Relaxed structures: Cmc21 WP2(111) on Pnma Sb2Se3(100)

4 cells of WP2(111) on 3 of Sb2Se3(100), with [10-1] along [010]; the film is strained by +2.7% and +0.4% in the plane and −0.5% along its normal. The learned potential PET-MAD placed the film on the substrate, for up to three pairs of terminations. DFT then relaxed up to 6 Å on each side of the interface, with the rest of the substrate held and the rest of the film rigid, and the same atoms of each slab alone.

The interface (80 P, 48 Sb, 72 Se and 40 W atoms), relaxed in r2SCAN+rVV10:
240
Lattice="-11.9745 0 0 -3.9915 -11.6356 0 0 0 50.4" pbc="T T F"
Se -14.972 -9.415 7.062
Se -10.981 -9.415 7.062
Se -6.989 -9.415 7.062
Sb -12.98 -11.11 7.934
Sb -8.989 -11.11 7.934
Sb -4.997 -11.11 7.934
Se -12.978 -6.355 7.88
Se -8.986 -6.355 7.88
Se -4.995 -6.355 7.88
Sb -10.982 -7.593 9.124
Sb -6.991 -7.593 9.124
Sb -2.999 -7.593 9.124
Se -10.977 -1.552 9.058
Se -6.986 -1.552 9.058
Se -2.994 -1.552 9.058
Sb -12.978 -3.757 10.041
Sb -8.986 -3.757 10.041
Sb -4.995 -3.757 10.041
Se -12.974 -10.143 10.313
Se -8.983 -10.143 10.313
Se -4.991 -10.143 10.313
Se -10.981 -5.22 11.144
Se -6.989 -5.22 11.144
Se -2.998 -5.22 11.144
Sb -10.982 -0.424 11.387
Sb -6.99 -0.424 11.387
Sb -2.999 -0.424 11.387
Se -8.981 -2.251 12.212
Se -4.989 -2.251 12.212
Se -0.998 -2.251 12.212
Se -10.977 -8.068 13.166
Se -6.985 -8.068 13.166
Se -2.994 -8.068 13.166
Sb -12.972 -6.258 13.946
Sb -8.981 -6.258 13.946
Sb -4.989 -6.258 13.946
Se -12.972 -11.002 14.158
Se -8.981 -11.002 14.158
Se -4.989 -11.002 14.158
Se -10.977 -4.331 15.047
Se -6.985 -4.331 15.047
Se -2.994 -4.331 15.047
Sb -14.968 -9.64 15.328
Sb -10.977 -9.64 15.328
Sb -6.985 -9.64 15.328
Sb -8.981 -1.996 16.047
Sb -4.989 -1.996 16.047
Sb -0.998 -1.996 16.047
Se -12.972 -7.304 16.328
Se -8.981 -7.304 16.328
Se -4.989 -7.304 16.328
Se -10.977 -0.633 17.217
Se -6.985 -0.633 17.217
Se -2.994 -0.633 17.217
Sb -10.977 -5.378 17.429
Sb -6.985 -5.378 17.429
Sb -2.994 -5.378 17.429
Se -12.972 -3.567 18.208
Se -8.981 -3.567 18.208
Se -4.989 -3.567 18.208
Se -14.968 -9.385 19.163
Se -10.977 -9.385 19.163
Se -6.985 -9.385 19.163
Sb -12.972 -11.196 19.942
Sb -8.981 -11.196 19.942
Sb -4.989 -11.196 19.942
Se -12.972 -6.451 20.154
Se -8.981 -6.451 20.154
Se -4.989 -6.451 20.154
Se -10.977 -1.487 21.044
Se -6.985 -1.487 21.044
Se -2.994 -1.487 21.044
Sb -10.977 -7.814 21.324
Sb -6.985 -7.814 21.324
Sb -2.994 -7.814 21.324
Sb -12.972 -3.822 22.044
Sb -8.981 -3.822 22.044
Sb -4.989 -3.822 22.044
Se -12.972 -10.149 22.324
Se -8.981 -10.149 22.324
Se -4.989 -10.149 22.324
Se -10.977 -5.184 23.213
Se -6.985 -5.184 23.213
Se -2.994 -5.184 23.213
Sb -10.977 -0.44 23.426
Sb -6.985 -0.44 23.426
Sb -2.994 -0.44 23.426
Se -8.981 -2.251 24.205
Se -4.989 -2.251 24.205
Se -0.998 -2.251 24.205
Se -6.854 -8.301 25.041
Se -10.801 -8.013 25.125
Se -2.913 -8.008 25.155
Sb -8.695 -6.526 25.946
Sb -12.563 -5.994 25.906
Se -12.857 -10.918 26.093
Sb -4.694 -6.248 26.081
Se -9.002 -11.105 26.253
Se -4.756 -11.237 26.495
Se -2.893 -4.426 26.974
Se -10.758 -4.484 27.131
Sb -10.828 -9.609 27.296
Sb -6.844 -9.589 27.293
Sb -14.896 -9.541 27.278
Se -6.7 -3.695 27.314
Sb -4.495 -2.406 27.674
Sb -8.513 -1.755 28.096
Se -12.883 -7.284 28.249
Se -8.755 -7.654 28.275
Se -4.969 -7.525 28.345
Sb -10.922 -5.9 29.429
Sb -0.697 -1.089 29.369
Se -6.594 -0.547 29.472
Sb -2.843 -5.755 29.865
Se -10.257 -0.074 29.911
Se -9.363 -3.2 30.222
Se -3.892 -2.977 30.164
Sb -7.413 -5.152 30.388
Se -12.704 -4.191 30.376
Se -6.572 -11 30.477
P -12.185 -7.019 31.75
P -7.214 -1.084 31.666
P -6.173 -7.062 31.886
P -1.1 -1.288 31.855
W -9.527 -1.378 32.175
W -3.508 -1.317 32.16
W -2.488 -7.201 32.307
W -8.451 -7.12 32.306
P -9.017 -11.053 32.599
P -4.599 -8.362 32.636
P -9.995 -5.23 32.649
P -4.026 -5.214 32.622
P -14.998 -11.059 32.685
P -10.616 -8.302 32.685
P -5.704 -2.397 32.72
W -5.468 -10.743 32.914
P -11.606 -2.493 32.867
W -11.422 -10.686 32.973
P -13.596 -9.41 32.971
W -12.424 -4.871 32.95
W -6.435 -4.88 32.982
P -7.657 -9.381 33.052
P -2.675 -3.569 33.111
P -8.637 -3.57 33.156
P -8.789 -0.589 34.346
P -2.826 -0.592 34.349
P -13.78 -6.394 34.38
P -7.806 -6.401 34.409
W -10.318 -6.566 34.717
W -4.316 -6.566 34.689
W -11.282 -0.76 34.72
W -5.308 -0.759 34.675
P -10.693 -10.37 35.242
P -4.717 -10.373 35.247
P -11.7 -4.552 35.264
P -5.708 -4.546 35.274
W -13.213 -10.043 35.494
W -7.217 -10.034 35.494
P -12.396 -7.651 35.477
P -6.395 -7.65 35.478
W -8.222 -4.208 35.536
W -2.227 -4.204 35.509
P -7.411 -1.82 35.486
P -1.435 -1.817 35.481
P -9.367 -8.725 35.72
P -3.376 -8.734 35.701
P -10.369 -2.909 35.733
P -4.379 -2.897 35.714
P -14.543 -11.563 36.929
P -8.554 -11.561 36.916
P -9.566 -5.757 36.931
P -3.57 -5.754 36.915
W -12.03 -5.944 37.287
W -6.043 -5.944 37.287
W -7.041 -0.127 37.287
W -1.054 -0.127 37.287
P -12.461 -9.732 37.853
P -6.474 -9.732 37.853
P -7.471 -3.914 37.853
P -1.484 -3.914 37.853
W -14.961 -9.381 38.093
W -8.973 -9.381 38.093
P -14.152 -6.972 38.064
P -8.165 -6.972 38.064
W -9.971 -3.563 38.093
W -3.984 -3.563 38.093
P -9.163 -1.155 38.064
P -3.176 -1.155 38.064
P -11.126 -8.073 38.317
P -5.139 -8.073 38.317
P -12.124 -2.255 38.317
P -6.137 -2.255 38.317
P -10.287 -10.931 39.512
P -4.299 -10.931 39.512
P -11.284 -5.113 39.512
P -5.297 -5.113 39.512
W -12.759 -11.12 39.867
W -6.772 -11.12 39.867
W -13.757 -5.302 39.867
W -7.77 -5.302 39.867
P -14.167 -9.089 40.416
P -8.18 -9.089 40.416
P -9.177 -3.271 40.416
P -3.19 -3.271 40.416
P -9.892 -6.355 40.647
P -3.905 -6.355 40.647
P -10.89 -0.537 40.647
P -4.903 -0.537 40.647
W -10.671 -8.76 40.677
W -4.684 -8.76 40.677
W -11.669 -2.942 40.677
W -5.682 -2.942 40.677
P -12.824 -7.437 40.834
P -6.837 -7.437 40.834
P -7.835 -1.619 40.834
P -1.847 -1.619 40.834
P -12.042 -10.309 42.234
P -6.055 -10.309 42.234
P -13.04 -4.491 42.234
P -7.053 -4.491 42.234
W -14.486 -10.558 42.391
W -8.498 -10.558 42.391
W -9.496 -4.74 42.391
W -3.509 -4.74 42.391
W -12.41 -8.018 43.019
W -6.423 -8.018 43.019
W -7.421 -2.2 43.019
W -1.434 -2.2 43.019
P -9.908 -8.531 43.091
P -3.921 -8.531 43.091
P -11.554 -5.835 43.148
P -5.567 -5.835 43.148
P -10.906 -2.713 43.091
P -4.919 -2.713 43.091
P -6.565 -0.018 43.148
P -0.578 -0.018 43.148
P -8.549 -6.83 43.366
P -2.562 -6.83 43.366
P -9.547 -1.012 43.366
P -3.56 -1.012 43.366

The strained slab of Cmc21 WP2(111) alone (80 P and 40 W atoms), relaxed in r2SCAN+rVV10:
120
Lattice="-11.9745 0 0 -3.9915 -11.6356 0 0 0 25.6" pbc="T T F"
P -12.174 -6.94 7.005
P -6.186 -6.94 7.005
P -7.184 -1.123 7.005
P -1.197 -1.123 7.005
W -14.404 -7.158 7.608
W -8.416 -7.158 7.608
W -9.414 -1.34 7.608
W -3.427 -1.34 7.608
P -10.58 -8.296 7.838
P -4.593 -8.296 7.838
P -11.578 -2.479 7.838
P -5.591 -2.479 7.838
P -14.957 -11.066 7.863
P -8.97 -11.066 7.863
P -9.967 -5.248 7.863
P -3.98 -5.248 7.863
W -11.392 -10.717 8.226
W -5.405 -10.718 8.226
W -12.39 -4.9 8.226
W -6.402 -4.9 8.226
P -13.6 -9.389 8.292
P -7.613 -9.389 8.292
P -8.611 -3.571 8.293
P -2.623 -3.571 8.292
P -13.759 -6.436 9.675
P -7.771 -6.436 9.675
P -8.769 -0.618 9.675
P -2.782 -0.618 9.675
W -10.277 -6.586 9.952
W -4.29 -6.586 9.952
W -11.275 -0.768 9.952
W -5.288 -0.768 9.952
P -10.666 -10.385 10.493
P -4.679 -10.385 10.493
P -11.664 -4.567 10.493
P -5.677 -4.567 10.493
P -12.342 -7.674 10.748
P -6.355 -7.674 10.748
P -7.353 -1.856 10.748
P -1.365 -1.856 10.748
W -13.185 -10.051 10.764
W -7.197 -10.051 10.764
W -8.195 -4.233 10.764
W -2.208 -4.233 10.764
P -9.338 -8.738 10.967
P -3.351 -8.738 10.967
P -10.336 -2.92 10.967
P -4.349 -2.92 10.967
P -14.513 -11.585 12.174
P -8.526 -11.585 12.174
P -9.524 -5.767 12.174
P -3.537 -5.767 12.174
W -11.991 -5.964 12.534
W -6.004 -5.964 12.534
W -7.001 -0.146 12.534
W -1.014 -0.146 12.534
P -12.421 -9.752 13.1
P -6.434 -9.752 13.1
P -7.432 -3.934 13.1
P -1.445 -3.934 13.1
W -14.921 -9.4 13.341
W -8.934 -9.4 13.341
P -14.113 -6.992 13.312
P -8.126 -6.992 13.312
W -9.932 -3.582 13.341
W -3.945 -3.582 13.341
P -9.124 -1.174 13.312
P -3.136 -1.174 13.312
P -11.087 -8.093 13.564
P -5.1 -8.093 13.564
P -12.085 -2.275 13.564
P -6.098 -2.275 13.564
P -10.247 -10.951 14.759
P -4.26 -10.951 14.759
P -11.245 -5.133 14.759
P -5.258 -5.133 14.759
W -12.72 -11.139 15.114
W -6.733 -11.139 15.114
W -13.718 -5.321 15.114
W -7.73 -5.321 15.114
P -14.127 -9.109 15.664
P -8.14 -9.109 15.664
P -9.138 -3.291 15.664
P -3.151 -3.291 15.664
W -10.632 -8.779 15.924
W -4.645 -8.779 15.924
P -9.853 -6.375 15.895
P -3.866 -6.375 15.895
W -11.63 -2.962 15.924
W -5.643 -2.962 15.924
P -10.851 -0.557 15.895
P -4.864 -0.557 15.895
P -12.785 -7.457 16.082
P -6.797 -7.457 16.082
P -7.795 -1.639 16.082
P -1.808 -1.639 16.082
P -12.003 -10.328 17.481
P -6.016 -10.328 17.481
P -13.001 -4.51 17.481
P -7.013 -4.51 17.481
W -14.447 -10.578 17.638
W -8.459 -10.578 17.638
W -9.457 -4.76 17.638
W -3.47 -4.76 17.638
P -9.869 -8.551 18.338
P -3.882 -8.551 18.338
W -12.371 -8.038 18.266
W -6.384 -8.038 18.266
P -10.867 -2.733 18.338
P -4.879 -2.733 18.338
W -7.382 -2.22 18.266
W -1.394 -2.22 18.266
P -11.515 -5.855 18.395
P -5.528 -5.855 18.395
P -6.526 -0.037 18.395
P -0.538 -0.037 18.395
P -8.51 -6.85 18.613
P -2.523 -6.85 18.613
P -9.508 -1.032 18.613
P -3.521 -1.032 18.613
